Relaxed point defects in PdS (P42/m)

Each is one defect in a periodic cell, named by the atoms that it adds and removes. Nearby atoms may have rearranged, and its site needn't be the most stable one. Unless it was free, the lattice is the bulk crystal's, which may come from another functional.

Ru in place of one Pd atom (Pd31RuS32, charge +4), relaxed in r2SCAN:
64
Lattice="6.4741 6.4741 -6.6358 6.4741 -6.4741 -6.6358 -6.4741 6.4741 -6.6358" pbc="T T T"
Pd 8.098 3.495 -16.59
Pd 3.254 6.442 -16.564
S 1.992 5.19 -15.06
S 4.475 7.72 -15.022
S 7.766 2.007 -14.793
S 5.251 4.484 -14.756
Pd 3.046 1.697 -13.297
Pd 9.578 1.655 -13.279
Pd 6.518 3.231 -13.258
Pd 3.446 4.766 -13.27
Pd 3.012 8.142 -13.266
Pd 0.033 9.704 -13.293
Ru -0.163 0.214 -12.212
S 1.292 1.937 -11.758
S 7.77 1.972 -11.753
S -1.149 11.022 -11.815
S -1.255 4.45 -11.744
S 5.231 4.462 -11.747
S 1.242 8.466 -11.736
Pd 6.489 -0.012 -11.62
Pd -0.005 6.461 -11.62
Pd 6.476 6.468 -11.591
S 8.496 -1.265 -11.484
S 1.836 -1.139 -11.494
S 4.493 1.239 -11.5
S 1.962 5.174 -11.502
S 4.464 7.712 -11.487
S 10.952 1.24 -11.371
Pd 8.143 -3.035 -9.969
Pd 3.172 0.037 -9.98
Pd 4.802 2.995 -9.973
Pd 1.641 3.401 -9.952
Pd 8.165 3.433 -9.965
Pd 3.222 6.424 -9.987
Pd -1.624 9.572 -9.971
Pd -1.673 3.038 -9.914
S 4.476 1.219 -8.452
S -4.457 5.22 -8.471
S 4.446 7.702 -8.494
S -1.961 7.775 -8.468
S 1.985 -1.219 -8.426
S 1.987 5.197 -8.448
Pd 6.467 6.446 -8.367
Pd 6.475 -0.035 -8.287
Pd 0.009 6.487 -8.289
S 7.729 -4.508 -8.207
S 5.232 -2.026 -8.15
Pd -0.002 0.016 -8.222
S 7.72 1.957 -8.179
S 5.247 4.436 -8.2
S 1.23 2.017 -8.108
S -1.283 4.517 -8.12
Pd 3.506 4.801 -6.654
Pd 6.42 -3.389 -6.627
Pd 3.45 -1.687 -6.64
Pd 3.031 1.696 -6.638
Pd -0.035 3.271 -6.607
Pd -3.106 4.854 -6.629
S 1.239 2.003 -5.122
S -1.31 4.511 -5.094
S 4.501 1.287 -4.852
S 2.011 -1.248 -4.837
Pd 3.253 0.036 -3.335
Pd -1.686 3.018 -3.328

Ru in place of one Pd atom (Pd31RuS32, charge -2), loosely relaxed in r2SCAN:
64
Lattice="6.4741 6.4741 -6.6358 6.4741 -6.4741 -6.6358 -6.4741 6.4741 -6.6358" pbc="T T T"
Pd 8.141 3.447 -16.614
S 1.987 5.232 -15.072
S 4.482 7.728 -15.096
S 7.716 1.997 -14.805
S 5.217 4.485 -14.818
Pd 3.035 1.696 -13.264
Pd 9.5 1.693 -13.262
Pd 6.464 3.247 -13.284
Pd 0.012 3.253 -13.276
Pd 3.446 4.81 -13.282
Pd 3.036 8.139 -13.283
S 1.23 1.976 -11.764
S 7.71 2.011 -11.75
S -1.257 4.486 -11.764
S 5.214 4.485 -11.752
S 1.25 8.464 -11.763
S -1.235 10.975 -11.763
Ru -0.002 0.001 -11.713
Pd 6.471 0.001 -11.604
Pd -0.003 6.475 -11.591
Pd 6.47 6.474 -11.62
S 1.961 -1.237 -11.498
S 8.459 -1.249 -11.482
S 10.979 1.236 -11.499
S 4.481 1.251 -11.48
S 1.995 5.236 -11.479
S 4.486 7.717 -11.473
Pd 8.12 -3.015 -9.957
Pd 3.232 0.002 -9.972
Pd 9.711 -0.002 -9.971
Pd -1.669 3.026 -9.98
Pd 4.823 3.016 -9.955
Pd 1.66 3.453 -9.974
Pd -1.667 9.497 -9.972
Pd 8.111 3.464 -9.946
Pd 3.247 6.469 -9.942
S 1.989 -1.254 -8.461
Pd -0.001 0.001 -8.371
S 4.482 1.243 -8.435
S -4.49 5.229 -8.398
S 1.986 5.223 -8.433
S -1.987 7.724 -8.432
S 4.49 7.718 -8.398
Pd 6.472 0 -8.284
Pd -0.002 6.472 -8.281
S 7.736 -4.47 -8.151
S 5.221 -1.99 -8.164
S 1.256 1.99 -8.182
S 7.724 1.989 -8.165
S -1.247 4.474 -8.171
S 5.211 4.471 -8.15
Pd 3.433 -1.66 -6.647
Pd 3.024 1.664 -6.643
Pd 0.004 3.229 -6.648
Pd 6.458 3.221 -6.64
Pd -3.028 4.784 -6.623
Pd 3.436 4.779 -6.627
S 1.251 1.99 -5.117
S -1.243 4.465 -5.113
S 1.982 -1.243 -4.838
S 4.473 1.24 -4.841
Pd 3.222 0.006 -3.307
Pd -1.641 3.011 -3.31
Pd 0.001 -0.001 -1.502

Ru in place of one Pd atom (Pd31RuS32, charge -1, atomic moments summing to 1 μB), relaxed in r2SCAN:
64
Lattice="6.4741 6.4741 -6.6358 6.4741 -6.4741 -6.6358 -6.4741 6.4741 -6.6358" pbc="T T T"
Ru 6.472 6.473 -18.245
Pd 8.158 3.444 -16.609
S 1.991 5.228 -15.073
S 4.48 7.733 -15.088
S 7.716 1.994 -14.803
S 5.222 4.481 -14.817
Pd 3.029 1.686 -13.256
Pd 9.493 1.68 -13.268
Pd 0.007 3.24 -13.275
Pd 6.468 3.244 -13.285
Pd 3.449 4.821 -13.281
Pd 3.028 8.14 -13.279
S 7.709 2.002 -11.757
S -1.255 4.482 -11.766
S 5.222 4.486 -11.759
S 1.247 8.467 -11.766
S 1.232 1.981 -11.746
S -1.238 10.968 -11.745
Pd 6.47 0.001 -11.607
Pd -0.005 6.475 -11.62
Pd 6.471 6.474 -11.619
S 8.463 -1.251 -11.473
S 1.983 -1.245 -11.493
S 10.961 1.244 -11.492
S 4.478 1.253 -11.473
S 1.997 5.234 -11.481
S 4.482 7.724 -11.477
Pd 8.134 -3.027 -9.954
Pd 3.24 -0.008 -9.962
Pd 9.704 0.009 -9.962
Pd -1.687 3.03 -9.973
Pd 4.81 3.028 -9.954
Pd 1.681 3.451 -9.968
Pd 8.133 3.45 -9.953
Pd 3.24 6.477 -9.951
Pd -1.686 9.497 -9.967
S 1.992 -1.258 -8.454
Pd -0.001 0 -8.364
S 4.48 1.248 -8.437
S -4.482 5.221 -8.419
S 1.993 5.229 -8.428
S -1.995 7.719 -8.428
S 4.479 7.728 -8.418
Pd 6.472 0.001 -8.285
Pd -0.001 6.474 -8.292
S 5.224 -1.991 -8.159
S 1.25 1.993 -8.18
S 7.722 1.992 -8.159
S -1.244 4.48 -8.168
Pd 6.473 6.474 -8.247
S 7.734 -4.483 -8.147
S 5.211 4.484 -8.148
Pd 3.441 -1.664 -6.644
Pd 3.02 1.654 -6.645
Pd 0.001 3.231 -6.648
Pd 6.461 3.235 -6.64
Pd -3.022 4.795 -6.632
Pd 3.441 4.79 -6.62
S 1.245 1.989 -5.122
S -1.242 4.473 -5.121
S 1.985 -1.25 -4.843
S 4.469 1.241 -4.843
Pd 3.229 -0.003 -3.315
Pd -1.663 3.024 -3.317

Ru in place of one Pd atom (Pd31RuS32, charge +1, atomic moments summing to 2.8 μB), relaxed in r2SCAN:
64
Lattice="6.4741 6.4741 -6.6358 6.4741 -6.4741 -6.6358 -6.4741 6.4741 -6.6358" pbc="T T T"
Ru 6.467 6.476 -18.228
Pd 8.152 3.435 -16.59
S 1.994 5.229 -15.081
S 4.477 7.735 -15.076
S 7.714 1.993 -14.792
S 5.219 4.479 -14.805
Pd 3.025 1.681 -13.278
Pd 9.492 1.686 -13.282
Pd 0.007 3.242 -13.276
Pd 6.471 3.243 -13.283
Pd 3.445 4.814 -13.28
Pd 3.025 8.139 -13.272
S 7.711 1.998 -11.758
S -1.253 4.486 -11.759
S 5.223 4.485 -11.766
S 1.245 8.462 -11.758
S 1.245 2.006 -11.743
S -1.249 10.942 -11.744
Pd 6.472 0 -11.617
Pd -0.004 6.474 -11.618
Pd 6.47 6.475 -11.613
S 1.989 -1.269 -11.488
S 8.47 -1.251 -11.479
S 4.474 1.25 -11.478
S 10.951 1.271 -11.487
S 1.997 5.233 -11.478
S 4.48 7.725 -11.472
Pd 8.146 -3.032 -9.964
Pd 3.223 -0.006 -9.965
Pd 9.722 0.007 -9.963
Pd -1.684 3.04 -9.953
Pd 4.799 3.032 -9.965
Pd 8.14 3.443 -9.955
Pd 1.689 3.456 -9.951
Pd 3.241 6.477 -9.953
Pd -1.694 9.492 -9.952
S 1.994 -1.259 -8.443
S 4.477 1.246 -8.446
S -4.479 5.219 -8.428
S 1.998 5.231 -8.435
S -2 7.718 -8.436
S 4.477 7.73 -8.429
Pd -0.002 0.001 -8.346
Pd 6.472 0 -8.308
Pd -0.001 6.474 -8.302
Pd 6.473 6.474 -8.253
S 7.724 -4.476 -8.156
S 5.227 -1.991 -8.156
S 1.253 1.996 -8.168
S 7.718 1.99 -8.157
S -1.243 4.482 -8.155
S 5.223 4.476 -8.159
Pd 3.443 -1.664 -6.636
Pd 3.026 1.663 -6.644
Pd -0.001 3.233 -6.646
Pd 6.462 3.232 -6.642
Pd -3.022 4.789 -6.644
Pd 3.449 4.794 -6.642
S 1.244 1.99 -5.129
S -1.243 4.478 -5.122
S 1.987 -1.25 -4.837
S 4.47 1.241 -4.841
Pd 3.228 -0.003 -3.317
Pd -1.672 3.032 -3.32

Ru in place of one Pd atom (Pd31RuS32, charge +3, atomic moments summing to 1 μB), loosely relaxed in r2SCAN:
64
Lattice="6.4741 6.4741 -6.6358 6.4741 -6.4741 -6.6358 -6.4741 6.4741 -6.6358" pbc="T T T"
Pd 8.148 3.456 -16.605
S 1.994 5.202 -15.072
S 4.481 7.733 -15.068
S 7.718 2 -14.826
S 5.231 4.494 -14.806
Pd 3.061 1.701 -13.288
Pd 9.467 1.719 -13.283
Pd 0.016 3.169 -13.264
Pd 6.476 3.242 -13.288
Pd 3.448 4.786 -13.283
Pd 3.03 8.16 -13.28
Ru -0.081 0.113 -11.941
S 7.701 1.993 -11.756
S -1.241 4.47 -11.76
S 5.227 4.481 -11.76
S 1.255 8.464 -11.757
S -1.218 10.956 -11.784
S 1.327 1.968 -11.745
Pd 6.477 -0.008 -11.615
Pd -0.002 6.473 -11.618
Pd 6.477 6.468 -11.607
S 8.474 -1.268 -11.475
S 1.943 -1.224 -11.493
S 4.496 1.246 -11.49
S 10.904 1.284 -11.472
S 1.984 5.211 -11.499
S 4.481 7.719 -11.486
Pd 8.15 -3.046 -9.965
Pd 3.226 0.005 -9.972
Pd 9.712 -0.007 -9.956
Pd -1.705 3.048 -9.952
Pd 4.808 3.016 -9.971
Pd 1.698 3.433 -9.957
Pd 8.143 3.441 -9.963
Pd 3.233 6.459 -9.97
Pd -1.678 9.526 -9.968
S -1.978 7.744 -8.457
S 1.993 -1.241 -8.443
S 4.484 1.238 -8.444
S -4.481 5.218 -8.433
S 1.989 5.212 -8.446
S 4.449 7.726 -8.435
Pd 0.002 0.015 -8.272
Pd 6.477 -0.022 -8.296
Pd 0 6.479 -8.324
S 7.742 -4.504 -8.174
S 1.242 2.013 -8.157
S 7.725 1.974 -8.175
S -1.263 4.497 -8.159
S 5.221 4.455 -8.171
Pd 6.454 6.469 -8.245
S 5.239 -2.022 -8.149
Pd 6.477 3.216 -6.654
Pd 3.452 -1.687 -6.642
Pd 3.028 1.701 -6.647
Pd -0.014 3.253 -6.636
Pd -3.042 4.805 -6.636
Pd 3.451 4.752 -6.643
S 1.238 1.994 -5.126
S -1.268 4.485 -5.104
S 4.479 1.258 -4.851
S 1.992 -1.254 -4.846
Pd 3.234 0.007 -3.327
Pd -1.685 3.017 -3.322

Fe in place of one Pd atom (FePd31S32, atomic moments summing to 2 μB), loosely relaxed in r2SCAN:
64
Lattice="6.4741 6.4741 -6.6358 6.4741 -6.4741 -6.6358 -6.4741 6.4741 -6.6358" pbc="T T T"
Pd 8.148 3.447 -16.595
S 1.997 5.224 -15.082
S 4.482 7.728 -15.075
S 7.722 1.998 -14.794
S 5.223 4.479 -14.794
Fe 3.015 1.685 -13.275
Pd 9.505 1.675 -13.275
Pd 0.038 3.232 -13.278
Pd 6.472 3.239 -13.277
Pd 3.443 4.786 -13.275
Pd 3.027 8.137 -13.275
S 1.297 1.994 -11.776
S 7.718 1.998 -11.757
S -1.236 4.478 -11.765
S 5.222 4.479 -11.758
S 1.244 8.473 -11.759
S -1.259 10.962 -11.759
Pd 0.007 0.005 -11.641
Pd 6.463 0.011 -11.614
Pd -0.001 6.477 -11.601
S 1.992 -1.248 -11.484
S 8.457 -1.241 -11.474
S 4.446 1.265 -11.512
S 10.959 1.258 -11.48
S 1.995 5.225 -11.47
S 4.481 7.728 -11.474
Pd 8.154 -3.031 -9.962
Pd 3.23 0.004 -9.965
Pd 9.713 0.006 -9.96
Pd -1.658 3.035 -9.962
Pd 4.804 3.028 -9.959
Pd 1.681 3.443 -9.954
Pd 8.152 3.445 -9.956
Pd 3.24 6.478 -9.955
Pd -1.668 9.502 -9.958
S 2 -1.249 -8.439
S 4.478 1.247 -8.445
S -4.481 5.225 -8.433
S 1.984 5.234 -8.442
S -2.026 7.741 -8.404
S 4.486 7.732 -8.434
Pd 0.001 0 -8.295
Pd 6.476 0.002 -8.293
Pd -0.009 6.486 -8.284
S 5.239 -1.997 -8.153
S 1.25 1.992 -8.157
S 7.721 1.998 -8.155
S -1.247 4.486 -8.157
S 5.218 4.485 -8.158
S 7.775 -4.484 -8.141
Pd 3.451 -1.674 -6.64
Pd 3.03 1.666 -6.641
Pd 0.002 3.24 -6.64
Pd 6.459 3.235 -6.639
Pd -3.031 4.801 -6.64
Pd 3.435 4.814 -6.64
S 1.248 1.992 -5.123
S -1.249 4.486 -5.124
Pd -0.001 0 -4.985
S 1.998 -1.25 -4.841
S 4.474 1.247 -4.835
Pd 3.232 0.001 -3.314
Pd -1.661 3.035 -3.318
Pd 0.008 0.004 -1.645

Fe in place of one Pd atom (FePd31S32, charge +2, atomic moments summing to 3.8 μB), loosely relaxed in r2SCAN:
64
Lattice="6.4741 6.4741 -6.6358 6.4741 -6.4741 -6.6358 -6.4741 6.4741 -6.6358" pbc="T T T"
Pd 6.481 6.458 -18.266
Pd 8.148 3.433 -16.596
S 1.991 5.224 -15.078
S 4.481 7.717 -15.074
S 7.728 1.985 -14.791
S 5.246 4.472 -14.801
Pd 9.511 1.662 -13.275
Fe 3.064 2.056 -13.275
Pd 0.04 3.226 -13.277
Pd 6.491 3.235 -13.276
Pd 3.463 4.786 -13.275
Pd 3.029 8.143 -13.274
S 7.726 1.984 -11.76
S -1.242 4.468 -11.766
S 5.244 4.472 -11.751
S 1.24 8.46 -11.76
S -1.256 10.948 -11.759
S 1.271 1.989 -11.747
Pd 6.456 0.001 -11.638
Pd -0.008 6.471 -11.612
S 1.995 -1.265 -11.483
S 8.452 -1.241 -11.479
S 10.957 1.239 -11.481
S 4.447 1.273 -11.52
S 1.99 5.224 -11.472
S 4.481 7.718 -11.475
Pd 8.144 -3.022 -9.962
Pd 3.229 0.005 -9.976
Pd 9.714 -0.005 -9.959
Pd -1.663 3.02 -9.964
Pd 4.79 3.032 -9.956
Pd 8.148 3.431 -9.956
Pd 1.669 3.452 -9.952
Pd 3.242 6.47 -9.956
Pd -1.684 9.506 -9.96
Pd -3.244 6.477 -9.94
S 2.008 -1.252 -8.447
S 4.474 1.246 -8.442
S -4.477 5.208 -8.434
S 1.978 5.235 -8.437
S -2.026 7.747 -8.395
S 4.485 7.714 -8.433
Pd 0.007 0.003 -8.297
Pd 6.468 -0.003 -8.288
Pd -0.017 6.477 -8.269
Pd 6.483 6.458 -8.294
S 7.748 -4.485 -8.169
S 5.233 -2.005 -8.15
S 1.253 1.995 -8.154
S 7.718 1.987 -8.153
S -1.25 4.473 -8.157
S 5.221 4.475 -8.156
Pd 3.451 -1.675 -6.64
Pd 3.03 1.672 -6.64
Pd -0.003 3.232 -6.64
Pd 6.471 3.236 -6.64
Pd -3.027 4.792 -6.64
Pd 3.427 4.797 -6.641
S 1.251 1.996 -5.124
S -1.253 4.473 -5.124
Pd 0.005 0.004 -4.986
S 2.006 -1.252 -4.833
S 4.472 1.246 -4.836
Pd -1.666 3.022 -3.316

Fe in place of one Pd atom (FePd31S32, charge -2), relaxed in r2SCAN:
64
Lattice="6.4741 6.4741 -6.6358 6.4741 -6.4741 -6.6358 -6.4741 6.4741 -6.6358" pbc="T T T"
Pd 8.139 3.472 -16.6
Pd 3.245 6.47 -16.59
S 1.993 5.209 -15.068
S 4.479 7.721 -15.057
Pd 6.468 6.471 -14.924
S 7.735 2 -14.809
S 5.228 4.454 -14.805
Fe 3.051 1.721 -13.276
Pd 9.496 1.675 -13.277
Pd 0.026 3.229 -13.276
Pd 6.491 3.236 -13.276
Pd 3.461 4.716 -13.276
Pd 3.008 8.157 -13.276
S 1.315 1.997 -11.792
S 7.734 2 -11.744
S -1.25 4.469 -11.748
S 5.228 4.457 -11.745
S 1.241 8.469 -11.748
S -1.256 10.961 -11.749
Pd 0.011 0.014 -11.638
Pd 6.464 0.019 -11.613
Pd -0.002 6.466 -11.593
Pd 6.469 6.472 -11.618
S 1.984 -1.233 -11.498
S 8.459 -1.243 -11.483
S 4.442 1.276 -11.546
S 10.963 1.258 -11.486
S 1.995 5.209 -11.486
S 4.478 7.723 -11.493
Pd 8.144 -3.02 -9.957
Pd 3.229 0.014 -9.978
Pd 4.791 3.007 -9.965
Pd 1.671 3.455 -9.961
Pd 8.142 3.471 -9.952
Pd 3.246 6.47 -9.961
Pd -1.684 9.482 -9.95
Pd -1.673 3.014 -9.95
Pd -3.244 6.485 -9.938
S 1.999 -1.24 -8.434
S 4.482 1.243 -8.44
S -4.489 5.238 -8.42
S 1.985 5.231 -8.435
S 4.492 7.732 -8.427
S -2.03 7.75 -8.369
Pd 6.473 -0.007 -8.312
Pd -0.008 6.492 -8.285
S 5.226 -2.006 -8.17
S 1.252 1.992 -8.166
S 7.718 1.994 -8.169
S -1.253 4.494 -8.164
S 5.22 4.485 -8.169
S 7.795 -4.478 -8.122
Pd 3.459 -1.676 -6.64
Pd 3.018 1.666 -6.641
Pd -0.004 3.243 -6.639
Pd 6.464 3.238 -6.64
Pd 3.45 4.813 -6.64
Pd -3.019 4.859 -6.639
S 1.251 1.992 -5.113
S -1.256 4.496 -5.113
S 1.998 -1.242 -4.847
S 4.48 1.243 -4.839
Pd -1.673 3.013 -3.329
Pd 0.013 0.012 -1.643

Fe in place of one Pd atom (FePd31S32, charge +1, atomic moments summing to 4.7 μB), loosely relaxed in r2SCAN:
64
Lattice="6.4741 6.4741 -6.6358 6.4741 -6.4741 -6.6358 -6.4741 6.4741 -6.6358" pbc="T T T"
Pd 6.472 6.464 -18.232
Pd 8.144 3.441 -16.598
S 1.986 5.224 -15.086
S 4.481 7.719 -15.077
S 7.727 1.99 -14.796
S 5.24 4.47 -14.808
Pd 9.507 1.664 -13.277
Fe 3.093 2.154 -13.277
Pd 0.043 3.213 -13.277
Pd 6.479 3.234 -13.277
Pd 3.453 4.793 -13.276
Pd 3.028 8.135 -13.276
S 7.724 1.99 -11.757
S -1.24 4.464 -11.768
S 1.242 8.461 -11.761
S -1.254 10.949 -11.759
S 1.265 1.983 -11.733
S 5.239 4.472 -11.746
Pd 6.471 -0.001 -11.616
Pd -0.007 6.468 -11.621
S 1.995 -1.258 -11.484
S 8.46 -1.249 -11.486
S 10.953 1.247 -11.478
S 4.474 1.257 -11.503
S 1.985 5.222 -11.467
S 4.478 7.72 -11.475
Pd 8.131 -3.026 -9.972
Pd 3.227 0.002 -9.969
Pd 9.712 -0.003 -9.962
Pd -1.667 3.024 -9.961
Pd 4.801 3.018 -9.95
Pd 8.142 3.441 -9.956
Pd 3.239 6.469 -9.956
Pd -1.673 9.493 -9.969
Pd 1.659 3.446 -9.945
S 2.002 -1.253 -8.445
S 4.473 1.239 -8.439
S -4.48 5.216 -8.434
S 1.987 5.225 -8.433
S -1.997 7.731 -8.415
S 4.481 7.72 -8.439
Pd 0.002 0 -8.295
Pd 6.468 -0.005 -8.284
Pd 0 6.473 -8.288
Pd 6.472 6.463 -8.286
S 7.741 -4.492 -8.186
S 5.236 -2.011 -8.15
S 1.246 1.991 -8.153
S 7.72 1.987 -8.156
S -1.249 4.477 -8.161
S 5.221 4.472 -8.159
Pd 3.453 -1.68 -6.641
Pd 3.03 1.668 -6.641
Pd -0.005 3.235 -6.641
Pd 6.472 3.234 -6.641
Pd -3.027 4.796 -6.64
Pd 3.438 4.797 -6.642
S 1.242 1.99 -5.128
S -1.251 4.477 -5.121
Pd 0 0.001 -4.957
S 2.001 -1.254 -4.838
S 4.471 1.238 -4.842
Pd 3.226 0 -3.312
Pd -1.669 3.025 -3.32
